Relaxed structures: P63/mmc MoSe2(0001) on Cmcm InPO4(001)

9 cells of MoSe2(0001) on 4 of InPO4(001), with [5-4-10] along [310]; the film is strained by +3.8% and −4.5% in the plane and +0.7% along its normal. The learned potential PET-MAD placed the film on the substrate, for up to three pairs of terminations. DFT then relaxed up to 6 Å on each side of the interface, with the rest of the substrate held and the rest of the film rigid, and the same atoms of each slab alone.

The strained slab of P63/mmc MoSe2(0001) alone (36 Mo and 72 Se atoms), relaxed in r2SCAN+rVV10:
108
Lattice="1.1544 8.8514 0 -9.5663 0 0 0 0 38.4" pbc="T T F"
Se -8.741 1.929 7.621
Se -5.553 1.929 7.621
Se -2.364 1.929 7.621
Se -7.294 4.879 7.621
Se -4.105 4.879 7.621
Se -0.916 4.879 7.621
Se -5.846 7.83 7.621
Se -2.657 7.83 7.621
Se 0.532 7.83 7.621
Mo -7.176 2.936 9.28
Mo -3.987 2.936 9.28
Mo -0.799 2.936 9.28
Mo -5.729 5.886 9.279
Mo -2.54 5.886 9.28
Mo 0.649 5.886 9.28
Mo -7.47 8.837 9.28
Mo -4.281 8.837 9.28
Mo -1.092 8.837 9.28
Se -8.742 1.929 10.939
Se -5.553 1.929 10.939
Se -2.364 1.929 10.939
Se -7.294 4.879 10.939
Se -4.105 4.879 10.939
Se -0.917 4.879 10.939
Se -5.846 7.83 10.939
Se -2.658 7.83 10.939
Se 0.531 7.83 10.939
Se -8.669 0.014 14.235
Se -5.48 0.014 14.235
Se -2.291 0.014 14.235
Se -7.221 2.964 14.235
Se -4.032 2.964 14.235
Se -0.844 2.964 14.235
Se -5.774 5.915 14.235
Se -2.585 5.915 14.235
Se 0.604 5.915 14.235
Mo -8.785 1.957 15.899
Mo -5.596 1.957 15.899
Mo -2.407 1.957 15.899
Mo -7.337 4.908 15.899
Mo -4.148 4.908 15.899
Mo -0.96 4.908 15.899
Mo -5.889 7.858 15.899
Mo -2.701 7.858 15.899
Mo 0.488 7.858 15.899
Se -8.669 0.015 17.562
Se -5.48 0.015 17.562
Se -2.292 0.015 17.562
Se -7.221 2.965 17.562
Se -4.033 2.965 17.562
Se -0.844 2.965 17.562
Se -5.774 5.915 17.562
Se -2.585 5.915 17.562
Se 0.604 5.915 17.562
Se -8.774 1.959 20.837
Se -5.585 1.959 20.837
Se -2.396 1.959 20.837
Se -7.326 4.91 20.837
Se -4.138 4.91 20.837
Se -0.949 4.91 20.837
Se -5.878 7.86 20.837
Se -2.69 7.86 20.837
Se 0.499 7.86 20.837
Mo -8.658 0.015 22.5
Mo -5.469 0.015 22.5
Mo -2.28 0.015 22.5
Mo -7.21 2.966 22.5
Mo -4.021 2.966 22.5
Mo -0.833 2.966 22.5
Mo -5.762 5.916 22.5
Mo -2.574 5.916 22.5
Mo 0.615 5.916 22.5
Se -8.774 1.959 24.164
Se -5.586 1.959 24.164
Se -2.397 1.959 24.164
Se -7.327 4.91 24.164
Se -4.138 4.91 24.164
Se -0.949 4.91 24.164
Se -5.879 7.86 24.164
Se -2.69 7.86 24.164
Se 0.499 7.86 24.164
Se -8.7 0.031 27.489
Se -5.511 0.031 27.489
Se -2.322 0.031 27.489
Se -7.252 2.981 27.489
Se -4.063 2.981 27.489
Se -0.874 2.981 27.489
Se -5.804 5.931 27.489
Se -2.615 5.931 27.489
Se 0.573 5.931 27.489
Mo -8.817 1.972 29.142
Mo -5.628 1.972 29.142
Mo -2.44 1.972 29.142
Mo -7.37 4.922 29.142
Mo -4.181 4.922 29.142
Mo -0.992 4.922 29.142
Mo -5.922 7.872 29.142
Mo -2.733 7.872 29.142
Mo 0.456 7.872 29.142
Se -8.703 0.03 30.801
Se -5.514 0.03 30.801
Se -2.325 0.03 30.801
Se -7.255 2.98 30.801
Se -4.066 2.98 30.801
Se -0.878 2.98 30.801
Se -5.807 5.931 30.801
Se -2.619 5.931 30.801
Se 0.57 5.931 30.801
